Relaxed structures: I4/mmm TiH2(101) on Pmc21 ScAlN2(010) [wurtzite (10-10)]

10 cells of TiH2(101) on 5 of ScAlN2(010), with [1-5-1] along [201]; the film is strained by −0.7% and −1.6% in the plane and +1.0% along its normal. The learned potential PET-MAD placed the film on the substrate, for up to three pairs of terminations. DFT then relaxed up to 6 Å on each side of the interface, with the rest of the substrate held and the rest of the film rigid, and the same atoms of each slab alone.

The interface (40 Al, 80 H, 80 N, 40 Sc and 40 Ti atoms), relaxed in r2SCAN+rVV10:
280
Lattice="-6.6435 4.9339 0 -3.3217 -9.8678 0 0 0 46.08" pbc="T T F"
Sc -6.649 -4.965 6.845
Sc -3.328 -4.965 6.845
Sc -6.649 -0.031 6.845
Sc -3.328 -0.031 6.845
Sc -6.649 4.903 6.845
N -6.65 -7.006 6.87
N -3.328 -7.006 6.87
N -6.65 -2.072 6.87
N -3.328 -2.072 6.87
N -6.65 2.862 6.87
Al -4.989 -7.435 7.707
Al -8.311 -2.501 7.707
Al -4.989 -2.501 7.707
Al -1.667 -2.501 7.707
Al -4.989 2.433 7.707
N -8.311 -4.423 7.852
N -4.989 -4.423 7.852
N -1.667 -4.423 7.852
N -4.989 0.511 7.852
N -1.667 0.511 7.852
N -4.988 -6.898 9.521
N -8.31 -1.964 9.521
N -4.988 -1.964 9.521
N -1.666 -1.964 9.521
N -4.988 2.97 9.521
Al -8.309 -5.023 9.641
Al -4.988 -5.023 9.641
Al -8.309 -0.089 9.641
Al -4.988 -0.09 9.641
Al -1.666 -0.089 9.641
N -3.326 -9.559 10.546
N -6.648 -4.625 10.546
N -3.326 -4.625 10.546
N -6.648 0.309 10.546
N -3.326 0.309 10.546
Sc -6.647 -7.395 10.594
Sc -3.325 -7.395 10.594
Sc -6.647 -2.461 10.594
Sc -3.325 -2.461 10.594
Sc -6.647 2.473 10.594
Sc -3.322 -9.865 12.663
N -6.643 -7.093 12.71
N -3.322 -7.093 12.71
Sc -6.644 -4.931 12.663
Sc -3.322 -4.931 12.663
N -6.644 -2.159 12.71
N -3.322 -2.159 12.71
Sc -6.644 0.003 12.663
Sc -3.322 0.003 12.663
N -6.644 2.775 12.71
Al -4.983 -7.493 13.638
Al -8.304 -2.559 13.638
Al -4.983 -2.559 13.638
Al -1.661 -2.559 13.638
Al -4.983 2.375 13.638
N -8.304 -4.437 13.757
N -4.983 -4.437 13.757
N -1.661 -4.437 13.757
N -4.983 0.497 13.757
N -1.661 0.497 13.757
N -4.983 -6.904 15.409
N -8.304 -1.97 15.409
N -4.983 -1.97 15.409
N -1.661 -1.97 15.409
N -4.983 2.964 15.409
Al -8.304 -5.026 15.528
Al -4.983 -5.026 15.528
Al -8.304 -0.092 15.528
Al -4.983 -0.092 15.528
Al -1.661 -0.092 15.528
N -3.322 -9.56 16.455
Sc -6.644 -7.398 16.503
Sc -3.322 -7.398 16.503
N -6.644 -4.626 16.455
N -3.322 -4.626 16.455
Sc -6.644 -2.464 16.503
Sc -3.322 -2.464 16.503
N -6.644 0.308 16.455
N -3.322 0.308 16.455
Sc -6.644 2.47 16.503
Sc -3.322 -9.865 18.578
N -6.643 -7.093 18.626
N -3.322 -7.093 18.626
Sc -6.644 -4.931 18.578
Sc -3.322 -4.931 18.578
N -6.644 -2.159 18.626
N -3.322 -2.159 18.626
Sc -6.644 0.003 18.578
Sc -3.322 0.003 18.578
N -6.644 2.775 18.626
Al -4.983 -7.493 19.553
Al -8.304 -2.559 19.553
Al -4.983 -2.559 19.553
Al -1.661 -2.559 19.553
Al -4.983 2.375 19.553
N -8.304 -4.437 19.672
N -4.983 -4.437 19.672
N -1.661 -4.437 19.672
N -4.983 0.497 19.672
N -1.661 0.497 19.672
N -4.983 -6.904 21.325
N -8.304 -1.97 21.325
N -4.983 -1.97 21.325
N -1.661 -1.97 21.325
N -4.983 2.964 21.325
Al -8.304 -5.026 21.443
Al -4.983 -5.026 21.443
Al -8.304 -0.092 21.443
Al -4.983 -0.092 21.443
Al -1.661 -0.092 21.443
N -3.322 -9.56 22.371
Sc -6.644 -7.398 22.418
Sc -3.322 -7.398 22.418
N -6.644 -4.626 22.371
N -3.322 -4.626 22.371
Sc -6.644 -2.464 22.418
Sc -3.322 -2.464 22.418
N -6.644 0.308 22.371
N -3.322 0.308 22.371
Sc -6.644 2.47 22.418
N -6.636 -7.069 24.511
N -3.331 -7.092 24.515
Sc -6.64 -4.911 24.499
Sc -3.327 -4.937 24.477
N -6.65 -2.155 24.537
N -3.351 -2.159 24.506
Sc -6.648 0.015 24.5
Sc -3.344 -0.006 24.485
Sc -0.013 -0.002 24.5
N -6.662 2.771 24.549
Al -4.988 -7.505 25.428
Al -1.719 -2.566 25.437
Al -8.325 -2.55 25.446
Al -4.955 2.384 25.435
Al -4.984 -2.538 25.468
N -1.68 -4.454 25.586
N -8.312 -4.426 25.59
N -4.966 -4.425 25.594
N -4.986 0.51 25.594
N -1.689 0.492 25.571
N -4.939 -6.956 27.193
N -8.348 -2.016 27.23
N -4.986 -1.915 27.23
N -1.836 -1.938 27.177
N -4.904 3.013 27.176
Al -4.871 -5.081 27.337
Al -8.291 -5.008 27.37
Al -8.29 -0.104 27.383
Al -1.79 -0.068 27.362
Al -5.04 -0.016 27.416
Sc -6.688 2.601 28.073
Sc -6.649 -2.519 28.222
N -3.404 -9.742 28.306
N -6.497 -4.653 28.287
N -6.697 0.491 28.259
Sc -3.366 -7.522 28.354
Sc -6.6 -7.187 28.362
N -3.269 -4.705 28.355
Sc -3.373 -2.55 28.373
N -3.404 0.448 28.362
H -4.61 -6.141 29.745
H -5.283 -2.688 29.807
H -2.404 -1.128 29.946
H -1.872 -3.522 30.021
H -7.906 -1.803 29.967
H -6.059 3.032 29.977
H -5.398 0.024 30.2
H -3.517 -8.377 30.293
H -7.654 -4.781 30.291
Ti -3.556 0.375 30.345
H -3.272 2.239 30.333
Ti -2.707 -5.232 30.438
Ti -5.849 -4.527 30.361
Ti -0.585 -0.344 30.45
Ti -6.673 1.326 30.63
Ti -6.106 -1.476 30.975
Ti -4.855 -7.303 31.104
Ti -7.936 -6.437 31.132
Ti -8.439 -3.248 31.073
Ti -2.769 -2.439 31.19
H -3.873 -4.032 31.295
H -7.464 -0.22 31.319
H -1.955 0.752 31.381
H -3.08 -6.851 31.533
H -6.637 -3.187 31.529
H -1.01 -2.076 31.45
H -4.233 -1.23 31.468
H -4.977 1.644 31.479
H -6.139 -6.013 31.563
H -9.075 -5.018 31.578
H -2.516 -5.394 32.675
H -0.784 -0.512 32.738
H -3.776 0.424 32.721
H -6.755 1.406 32.667
H -5.508 -4.468 32.761
H -6.104 -1.508 32.804
H -4.834 -7.424 32.916
H -7.831 -6.461 32.93
H -8.485 -3.43 32.888
H -3.099 -2.517 32.95
Ti -3.749 -4.186 33.382
Ti -1.283 -2.198 33.409
Ti -4.334 -1.202 33.429
Ti -7.395 -0.213 33.355
Ti -2.048 0.705 33.399
Ti -5.02 1.663 33.409
Ti -3.052 -7.022 33.457
Ti -6.061 -6.105 33.484
Ti -9.072 -5.127 33.492
Ti -6.687 -3.17 33.452
H -3.638 -8.758 34.095
H -4.309 -5.816 34.103
H -7.295 -4.832 34.108
H -1.952 -3.876 34.076
H -4.936 -2.882 34.093
H -7.924 -1.869 34.101
H -2.575 -0.949 34.097
H -5.632 0.031 34.076
H -3.274 2.021 34.093
H -6.209 3.011 34.094
H -3.066 -7.204 35.358
H -6.055 -6.217 35.358
H -9.045 -5.23 35.358
H -3.73 -4.243 35.358
H -6.72 -3.257 35.358
H -1.405 -2.27 35.358
H -4.394 -1.283 35.358
H -7.384 -0.296 35.358
H -2.069 0.691 35.358
H -5.059 1.677 35.358
Ti -3.638 -8.885 36.002
Ti -4.302 -5.925 36.002
Ti -7.292 -4.938 36.002
Ti -1.977 -3.951 36.002
Ti -4.966 -2.964 36.002
Ti -7.956 -1.977 36.002
Ti -2.641 -0.991 36.002
Ti -5.631 -0.004 36.002
Ti -3.305 1.97 36.002
Ti -6.295 2.956 36.002
H -4.872 -7.613 36.682
H -2.547 -5.639 36.682
H -5.536 -4.653 36.682
H -8.526 -3.666 36.682
H -3.211 -2.679 36.682
H -6.201 -1.692 36.682
H -0.886 -0.706 36.682
H -3.875 0.281 36.682
H -6.865 1.268 36.682
H -4.54 3.241 36.682
H -3.667 -8.97 37.912
H -4.332 -6.01 37.912
H -7.321 -5.023 37.912
H -2.006 -4.036 37.912
H -4.996 -3.049 37.912
H -7.985 -2.063 37.912
H -2.671 -1.076 37.912
H -5.66 -0.089 37.912
H -3.335 1.884 37.912
H -6.324 2.871 37.912
Ti -4.901 -7.691 38.527
Ti -2.575 -5.717 38.527
Ti -5.565 -4.73 38.527
Ti -8.555 -3.743 38.527
Ti -3.24 -2.757 38.527
Ti -6.229 -1.77 38.527
Ti -0.915 -0.783 38.527
Ti -3.904 0.204 38.527
Ti -6.894 1.19 38.527
Ti -4.569 3.164 38.527
H -3.136 -7.379 39.329
H -6.126 -6.392 39.329
H -9.115 -5.405 39.329
H -3.8 -4.419 39.329
H -6.79 -3.432 39.329
H -1.475 -2.445 39.329
H -4.465 -1.458 39.329
H -7.454 -0.472 39.329
H -2.139 0.515 39.329
H -5.129 1.502 39.329

The strained slab of I4/mmm TiH2(101) alone (80 H and 40 Ti atoms), relaxed in r2SCAN+rVV10:
120
Lattice="-6.6435 4.9339 0 -3.3217 -9.8678 0 0 0 22.4" pbc="T T F"
H -3.558 -8.58 6.459
H -4.223 -5.62 6.458
H -7.212 -4.633 6.459
H -1.898 -3.646 6.459
H -4.887 -2.659 6.459
H -7.876 -1.672 6.459
H -2.562 -0.686 6.46
H -5.551 0.301 6.459
H -3.226 2.274 6.459
H -6.216 3.261 6.459
Ti -4.783 -7.278 7.316
Ti -7.772 -6.291 7.317
Ti -2.458 -5.305 7.316
Ti -5.447 -4.318 7.317
Ti -8.437 -3.331 7.317
Ti -3.123 -2.344 7.317
Ti -6.112 -1.357 7.317
Ti -0.797 -0.37 7.317
Ti -3.787 0.616 7.317
Ti -6.776 1.603 7.317
H -3.029 -6.988 7.938
H -6.018 -6.002 7.938
H -9.008 -5.015 7.938
H -3.693 -4.028 7.938
H -6.683 -3.041 7.938
H -1.368 -2.054 7.938
H -4.358 -1.067 7.938
H -7.347 -0.081 7.938
H -2.032 0.906 7.938
H -5.022 1.893 7.938
H -4.816 -7.358 9.198
H -7.806 -6.371 9.199
H -2.491 -5.385 9.198
H -5.48 -4.398 9.198
H -8.47 -3.411 9.198
H -3.155 -2.424 9.199
H -6.145 -1.437 9.199
H -0.83 -0.451 9.199
H -3.82 0.536 9.199
H -6.809 1.523 9.199
Ti -3.062 -7.066 9.902
Ti -6.051 -6.08 9.902
Ti -9.041 -5.093 9.902
Ti -3.726 -4.106 9.902
Ti -6.716 -3.119 9.902
Ti -1.401 -2.132 9.902
Ti -4.391 -1.146 9.902
Ti -7.38 -0.159 9.902
Ti -2.065 0.828 9.902
Ti -5.055 1.815 9.902
H -3.634 -8.751 10.558
H -4.298 -5.791 10.558
H -7.287 -4.804 10.558
H -1.973 -3.817 10.558
H -4.962 -2.831 10.558
H -7.952 -1.844 10.558
H -2.637 -0.857 10.558
H -5.627 0.13 10.558
H -3.301 2.103 10.558
H -6.291 3.09 10.558
H -3.103 -7.172 11.826
H -6.093 -6.185 11.826
H -9.082 -5.199 11.826
H -3.767 -4.212 11.826
H -6.757 -3.225 11.826
H -1.442 -2.238 11.826
H -4.432 -1.252 11.826
H -7.421 -0.265 11.826
H -2.106 0.722 11.826
H -5.096 1.709 11.826
Ti -3.675 -8.853 12.469
Ti -4.339 -5.893 12.469
Ti -7.329 -4.906 12.469
Ti -2.014 -3.92 12.469
Ti -5.003 -2.933 12.469
Ti -7.993 -1.946 12.469
Ti -2.678 -0.959 12.469
Ti -5.668 0.027 12.469
Ti -3.342 2.001 12.469
Ti -6.332 2.988 12.469
H -4.909 -7.582 13.15
H -2.584 -5.608 13.15
H -5.573 -4.621 13.15
H -8.563 -3.634 13.15
H -3.248 -2.648 13.15
H -6.238 -1.661 13.15
H -0.923 -0.674 13.15
H -3.913 0.313 13.15
H -6.902 1.299 13.15
H -4.577 3.273 13.15
H -3.704 -8.939 14.38
H -4.369 -5.978 14.38
H -7.358 -4.992 14.38
H -2.043 -4.005 14.38
H -5.033 -3.018 14.38
H -8.023 -2.031 14.38
H -2.708 -1.044 14.38
H -5.697 -0.058 14.38
H -3.372 1.916 14.38
H -6.362 2.903 14.38
Ti -4.938 -7.659 14.995
Ti -2.613 -5.686 14.995
Ti -5.602 -4.699 14.995
Ti -8.592 -3.712 14.995
Ti -3.277 -2.725 14.995
Ti -6.266 -1.738 14.995
Ti -0.952 -0.752 14.995
Ti -3.941 0.235 14.995
Ti -6.931 1.222 14.995
Ti -4.606 3.195 14.995
H -3.173 -7.347 15.797
H -6.163 -6.361 15.797
H -9.152 -5.374 15.797
H -3.837 -4.387 15.797
H -6.827 -3.4 15.797
H -1.512 -2.414 15.797
H -4.502 -1.427 15.797
H -7.491 -0.44 15.797
H -2.177 0.547 15.797
H -5.166 1.533 15.797
